Relaxed point defects in Bi4As2Se3 (P-3m1)

Each is one defect in a periodic cell, named by the atoms that it adds and removes. Nearby atoms may have rearranged, and its site needn't be the most stable one. Unless it was free, the lattice is the bulk crystal's, which may come from another functional.

W in place of one Bi atom (As14Bi27Se21W, atomic moments summing to 2.6 μB), loosely relaxed in r2SCAN+rVV10:
63
Lattice="8.3472 7.2289 0 -2.0868 10.8433 0 0 0 16.6991" pbc="T T T"
Se 0 0.25 0.212
Se 1.867 3.455 0.214
Se 6.499 10.692 0.203
W 0.002 2.401 1.765
Bi 2.066 6.001 1.931
Bi 6.251 6.045 1.924
Bi 4.183 9.623 1.939
Bi -0.025 9.662 1.924
Bi 6.284 13.235 1.931
Bi 2.082 13.256 1.915
As 0.015 4.545 3.306
As 6.485 8.542 3.317
As -0.176 12.156 3.318
As 4.193 4.819 3.504
As 2.098 8.423 3.49
As 4.182 12.04 3.5
As 6.272 15.634 3.499
Bi -0.003 0.068 5.383
Bi 2.072 3.632 5.404
Bi 0.01 7.272 5.42
Bi 4.183 7.267 5.409
Bi 2.072 10.885 5.402
Bi 6.285 10.861 5.394
Bi 4.187 14.487 5.46
Se 2.157 6.05 6.934
Se 0.017 9.609 6.934
Se 4.153 9.667 6.924
Se 0.022 2.413 6.97
Se 6.29 6.058 6.956
Se 2.093 13.244 6.956
Se 6.317 13.255 6.964
Se -0.026 4.813 9.71
Se 4.146 4.804 9.731
Se 2.059 8.413 9.699
Se 6.223 8.429 9.711
Se -0.022 12.037 9.726
Se 4.145 12.048 9.723
Se 6.239 15.663 9.727
Bi -0.004 7.226 11.249
Bi 2.081 10.828 11.243
Bi 6.241 10.799 11.24
Bi -2.064 10.86 11.249
Bi 2.048 3.642 11.257
Bi 4.146 7.224 11.253
Bi 4.17 14.462 11.256
As -0.016 2.408 13.218
As 2.079 6.009 13.212
As 6.24 6.014 13.235
As -0.022 9.64 13.21
As 4.176 9.644 13.217
As 2.085 13.237 13.232
As 6.256 13.262 13.236
Bi 0.025 4.819 14.828
Bi 4.223 4.84 14.776
Bi 2.101 8.448 14.814
Bi 6.272 8.458 14.833
Bi 0 12.046 14.832
Bi 4.151 12.079 14.783
Bi 6.279 15.619 14.773
Se 0.011 7.224 16.692
Se 4.168 7.214 16.697
Se 2.098 10.824 16.694
Se 4.18 14.442 16.689

W in place of one Bi atom (As14Bi27Se21W, charge +2, atomic moments summing to 1 μB), loosely relaxed in r2SCAN+rVV10:
63
Lattice="8.3472 7.2289 0 -2.0868 10.8433 0 0 0 16.6991" pbc="T T T"
Se 4.167 7.213 0.021
Se -0.004 7.251 0.035
Se 2.105 10.834 0.015
Se 4.181 14.435 0.045
Se -0.004 0.328 0.247
Se 1.837 3.446 0.219
Se 6.538 10.705 0.245
W 0.01 2.415 1.809
Bi 2.114 6.012 1.904
Bi 6.264 6.024 1.935
Bi -0.027 9.649 1.904
Bi 4.168 9.635 1.933
Bi 2.079 13.244 1.899
Bi 6.269 13.226 1.918
As 0.041 4.523 3.261
As 6.524 8.558 3.277
As -0.236 12.19 3.304
As 4.204 4.831 3.495
As 2.094 8.424 3.477
As 4.158 12.049 3.495
As 6.272 15.636 3.496
Bi 0.004 0.057 5.413
Bi 2.079 3.593 5.421
Bi 4.167 7.205 5.43
Bi -0.009 7.286 5.45
Bi 6.298 10.845 5.4
Bi 2.119 10.871 5.444
Bi 4.186 14.48 5.473
Se 2.147 6.041 6.94
Se 4.191 9.692 6.936
Se 0.029 2.42 6.994
Se 6.299 6.051 6.972
Se 0.019 9.61 6.964
Se 6.295 13.225 6.971
Se 2.073 13.251 6.975
Se -0.025 4.824 9.7
Se 4.138 4.808 9.71
Se 2.075 8.425 9.695
Se 6.222 8.422 9.695
Se -0.026 12.033 9.717
Se 4.135 12.064 9.715
Se 6.226 15.656 9.704
Bi 2.05 3.63 11.227
Bi -0.002 7.231 11.225
Bi 4.153 7.212 11.242
Bi -2.084 10.834 11.222
Bi 2.072 10.827 11.229
Bi 6.252 10.797 11.211
Bi 4.156 14.451 11.221
As -0.025 2.417 13.204
As 2.071 6.012 13.211
As -0.014 9.649 13.218
As 4.174 9.643 13.216
As 2.086 13.246 13.241
As 6.256 13.273 13.233
As 6.243 6.035 13.259
Bi 0.014 4.805 14.795
Bi 4.206 4.85 14.783
Bi 2.104 8.434 14.809
Bi 6.265 8.461 14.796
Bi 0 12.051 14.802
Bi 4.153 12.062 14.774
Bi 6.297 15.622 14.779

W in place of one Bi atom (As14Bi27Se21W, charge +3), relaxed in HSE06:
63
Lattice="8.3472 7.2289 0 -2.0868 10.8433 0 0 0 16.6991" pbc="T T T"
Se 2.056 3.572 0.069
Se -0.066 7.213 0.109
Se 4.163 7.178 0.096
Se 8.284 7.221 0.073
Se 1.954 10.81 0.06
Se 6.278 10.936 0.146
Se 4.099 14.353 0.165
Bi 6.416 13.166 1.782
Bi 2.157 13.326 1.81
Bi -0.036 2.317 1.909
Bi 2.131 6.006 1.932
Bi 6.271 6.1 1.923
Bi 0.057 9.681 1.949
Bi 4.188 9.563 1.978
As 0.023 4.772 3.532
As 4.179 4.758 3.519
As 2.106 8.407 3.527
As 6.251 8.404 3.51
As 4.194 12.011 3.562
As -0.312 11.823 3.763
As 6.277 16.014 3.758
Bi -0.008 7.029 5.331
Bi 2.259 10.987 5.31
Bi 2.274 3.573 5.378
Bi 4.14 7.318 5.405
Bi 6.259 10.842 5.365
Bi 4.297 14.516 5.412
W -1.778 10.624 5.509
Se 0.046 1.932 6.608
Se 6.587 6.194 6.672
Se 2.104 5.956 6.892
Se -0.206 9.673 6.875
Se 4.166 9.669 6.92
Se 6.296 13.186 6.934
Se 2.198 13.305 6.941
Se 4.126 4.818 9.746
Se 2.017 8.438 9.748
Se 6.22 8.433 9.735
Se -0.051 12.042 9.745
Se -0.054 4.809 9.759
Se 4.128 12.04 9.758
Se 6.203 15.663 9.758
Bi 2.066 3.624 11.232
Bi 4.161 7.237 11.218
Bi 8.332 7.249 11.232
Bi -0.019 7.259 11.228
Bi 2.077 10.865 11.219
Bi 4.144 14.437 11.226
Bi 6.283 10.839 11.251
As -0.047 2.405 13.246
As 2.06 6.019 13.239
As 6.208 6.026 13.237
As -0.047 9.623 13.248
As 4.118 9.633 13.245
As 2.041 13.251 13.248
As 6.198 13.244 13.251
Bi 6.263 8.401 14.734
Bi 6.277 15.679 14.729
Bi 0.012 4.833 14.765
Bi 4.141 4.83 14.786
Bi 2.102 8.455 14.767
Bi 0.014 12.061 14.824
Bi 4.149 12.053 14.768

W in place of one Bi atom (As14Bi27Se21W, charge +2, atomic moments summing to 1 μB), loosely relaxed in HSE06:
63
Lattice="8.3472 7.2289 0 -2.0868 10.8433 0 0 0 16.6991" pbc="T T T"
Se 2.062 3.588 0.053
Se -0.038 7.241 0.095
Se 4.197 7.202 0.089
Se 8.3 7.236 0.055
Se 2.1 10.802 0.087
Se 6.269 10.909 0.112
Se 4.117 14.418 0.144
Bi -0.019 2.43 1.91
Bi 2.082 6.014 1.939
Bi 6.26 6.052 1.918
Bi 4.198 9.587 1.95
Bi 0.013 9.656 1.891
Bi 2.089 13.264 1.885
Bi 6.317 13.256 1.911
As -0.001 4.824 3.536
As 4.177 4.78 3.509
As 2.121 8.427 3.502
As 4.18 12.013 3.53
As 6.436 8.353 3.611
As -0.193 11.922 3.626
As 6.296 15.884 3.624
W -2.026 10.828 5.206
Bi 2.205 3.643 5.378
Bi -0.022 7.228 5.394
Bi 4.149 7.306 5.399
Bi 6.251 10.833 5.398
Bi 2.108 10.928 5.377
Bi 4.236 14.454 5.387
Se 0.055 2.021 6.584
Se 6.604 6.182 6.59
Se -0.306 9.813 6.664
Se 2.119 6.037 6.914
Se 4.133 9.665 6.922
Se 6.302 13.222 6.926
Se 2.156 13.314 6.938
Se -0.047 4.815 9.776
Se 4.135 4.824 9.764
Se 2.033 8.44 9.76
Se 6.228 8.437 9.753
Se -0.039 12.041 9.764
Se 4.134 12.052 9.769
Se 6.212 15.66 9.75
Bi 4.161 7.232 11.245
Bi 8.331 7.232 11.236
Bi 2.068 3.616 11.254
Bi -0.022 7.243 11.251
Bi 2.081 10.847 11.255
Bi 6.255 10.844 11.262
Bi 4.159 14.456 11.26
As 2.072 6.024 13.24
As 6.227 13.26 13.249
As -0.023 2.414 13.252
As 6.228 6.042 13.252
As -0.028 9.633 13.26
As 4.135 9.65 13.252
As 2.061 13.259 13.255
Bi 0.009 4.83 14.785
Bi 4.17 4.83 14.799
Bi 2.096 8.444 14.782
Bi 6.266 8.437 14.795
Bi 0.011 12.063 14.804
Bi 4.175 12.06 14.79
Bi 6.267 15.678 14.78

W in place of one Bi atom (As14Bi27Se21W, charge +1, atomic moments summing to 1.9 μB), relaxed in HSE06:
63
Lattice="8.3472 7.2289 0 -2.0868 10.8433 0 0 0 16.6991" pbc="T T T"
Se 2.074 3.603 0.02
Se 8.294 7.231 0.033
Se 4.18 7.215 0.064
Se -0.037 7.253 0.06
Se 2.093 10.806 0.06
Se 6.253 10.92 0.085
Se 4.11 14.422 0.101
Bi -0.008 2.435 1.913
Bi 2.066 6.018 1.933
Bi 6.255 6.037 1.909
Bi 0.034 9.649 1.906
Bi 2.089 13.244 1.904
Bi 6.278 13.241 1.907
Bi 4.198 9.599 1.955
As -0.008 4.82 3.513
As 4.161 4.779 3.501
As 2.113 8.427 3.494
As 4.186 12.029 3.511
As 6.417 8.356 3.576
As -0.158 11.949 3.6
As 6.283 15.879 3.599
W -2.051 10.837 5.151
Bi 2.195 3.634 5.386
Bi -0.02 7.235 5.418
Bi 4.2 7.278 5.425
Bi 6.26 10.82 5.415
Bi 2.063 10.887 5.412
Bi 4.236 14.474 5.389
Se 0.045 2.028 6.587
Se 6.593 6.179 6.628
Se -0.269 9.794 6.658
Se 2.125 6.036 6.919
Se 4.152 9.645 6.933
Se 6.286 13.221 6.927
Se 2.15 13.309 6.923
Se -0.046 4.822 9.794
Se 4.138 4.827 9.777
Se 2.032 8.441 9.771
Se 6.231 8.443 9.769
Se -0.037 12.042 9.776
Se 4.135 12.052 9.78
Se 6.213 15.66 9.769
Bi 2.078 3.614 11.271
Bi -0.011 7.249 11.275
Bi 4.174 7.23 11.271
Bi 8.334 7.227 11.255
Bi 2.084 10.842 11.269
Bi 6.262 10.845 11.285
Bi 4.165 14.45 11.276
As -0.025 2.418 13.248
As 2.066 6.025 13.227
As 6.229 6.047 13.238
As 4.139 9.654 13.247
As 2.06 13.263 13.25
As 6.229 13.265 13.246
As -0.029 9.641 13.255
Bi 0.015 4.83 14.792
Bi 4.168 4.835 14.8
Bi 2.099 8.441 14.783
Bi 6.268 8.429 14.799
Bi 0.01 12.071 14.81
Bi 4.183 12.063 14.8
Bi 6.278 15.681 14.796

W in place of one Bi atom (As14Bi27Se21W, atomic moments summing to 2.7 μB), loosely relaxed in HSE06:
63
Lattice="8.3472 7.2289 0 -2.0868 10.8433 0 0 0 16.6991" pbc="T T T"
Se 2.077 3.612 0.004
Se 4.183 7.233 0.029
Se 8.318 7.233 0.009
Se -0.028 7.257 0.022
Se 2.095 10.828 0.03
Se 6.255 10.894 0.054
Se 4.124 14.427 0.072
Bi -0.008 2.428 1.91
Bi 2.082 6.024 1.934
Bi 6.248 6.014 1.911
Bi 0.023 9.641 1.903
Bi 2.063 13.221 1.941
Bi 4.214 9.61 1.966
Bi 6.258 13.285 1.952
As 0.003 4.826 3.499
As 4.172 4.791 3.496
As 2.117 8.431 3.483
As 4.186 12.038 3.5
As 6.407 8.354 3.555
As -0.133 11.968 3.577
As 6.282 15.82 3.566
W -2.051 10.831 5.19
Bi 2.112 3.599 5.413
Bi -0.004 7.242 5.432
Bi 4.193 7.242 5.428
Bi 6.289 10.808 5.424
Bi 2.073 10.885 5.423
Bi 4.216 14.502 5.411
Se 0.029 2.075 6.668
Se 6.563 6.18 6.674
Se -0.25 9.795 6.677
Se 2.12 6.045 6.944
Se 4.159 9.642 6.927
Se 6.306 13.228 6.927
Se 2.115 13.294 6.933
Se -0.039 4.816 9.786
Se 4.147 4.833 9.768
Se 2.033 8.446 9.764
Se 6.228 8.44 9.761
Se -0.04 12.046 9.771
Se 4.133 12.053 9.784
Se 6.212 15.664 9.755
Bi 2.079 3.615 11.278
Bi -0.01 7.239 11.264
Bi 4.183 7.222 11.274
Bi 8.337 7.219 11.256
Bi 2.076 10.841 11.275
Bi 6.254 10.831 11.298
Bi 4.17 14.454 11.286
As -0.017 2.425 13.229
As 2.061 6.03 13.222
As 6.228 6.049 13.229
As -0.032 9.641 13.247
As 4.145 9.661 13.236
As 2.068 13.267 13.241
As 6.233 13.265 13.23
Bi 0.01 4.822 14.793
Bi 4.173 4.834 14.795
Bi 2.093 8.442 14.799
Bi 6.268 8.446 14.802
Bi 0.018 12.061 14.807
Bi 4.19 12.063 14.804
Bi 6.269 15.667 14.804

W in place of one Bi atom (As14Bi27Se21W, charge -1), relaxed in HSE06:
63
Lattice="8.3472 7.2289 0 -2.0868 10.8433 0 0 0 16.6991" pbc="T T T"
Se -0.122 7.248 0.045
Se 8.301 7.226 -0.002
Se 6.259 10.9 0.058
Se 4.047 14.393 0.149
Bi 2.155 13.216 1.832
Bi -0.035 2.461 1.913
Bi 2.106 5.987 1.905
Bi 0.005 9.623 1.873
Bi 6.368 13.304 1.939
Bi 6.289 6.056 1.978
Bi 4.229 9.589 1.974
As 4.187 4.775 3.449
As 0.009 4.839 3.516
As 2.122 8.401 3.467
As 6.348 8.42 3.536
As 4.181 12.017 3.506
As 6.297 15.907 3.614
As -0.289 11.852 3.669
Bi 2.25 3.579 5.333
Bi 4.194 7.273 5.305
Bi 2.179 10.942 5.312
W -1.825 10.792 5.418
Bi 6.34 10.786 5.431
Bi 4.312 14.456 5.354
Bi 0.075 7.192 5.521
Se 6.624 6.212 6.536
Se 0.134 2.035 6.638
Se -0.192 9.767 6.801
Se 2.178 5.957 6.893
Se 4.181 9.654 6.856
Se 6.318 13.219 6.938
Se 2.165 13.307 6.899
Se -0.048 4.819 9.782
Se 4.133 4.816 9.767
Se 1.993 8.431 9.771
Se 6.223 8.429 9.768
Se -0.054 12.021 9.789
Se 4.101 12.059 9.781
Se 6.187 15.637 9.751
Bi 2.123 3.624 11.3
Bi 4.215 7.206 11.264
Bi 0.008 7.251 11.275
Bi -2.076 10.794 11.26
Bi 6.316 10.845 11.292
Bi 2.103 10.852 11.266
Bi 4.173 14.439 11.312
As -0.066 2.416 13.208
As 2.048 5.998 13.208
As 6.191 6.053 13.238
As -0.063 9.637 13.24
As 4.12 9.648 13.23
As 2.037 13.237 13.242
As 6.195 13.244 13.233
Bi 0.014 4.782 14.763
Bi 4.159 4.831 14.788
Bi 2.16 8.444 14.8
Bi 6.294 8.448 14.812
Bi 0.01 12.042 14.839
Bi 4.193 12.04 14.78
Bi 6.301 15.687 14.776
Se 2.042 3.601 16.679
Se 4.116 7.22 16.695
Se 2.008 10.809 16.66
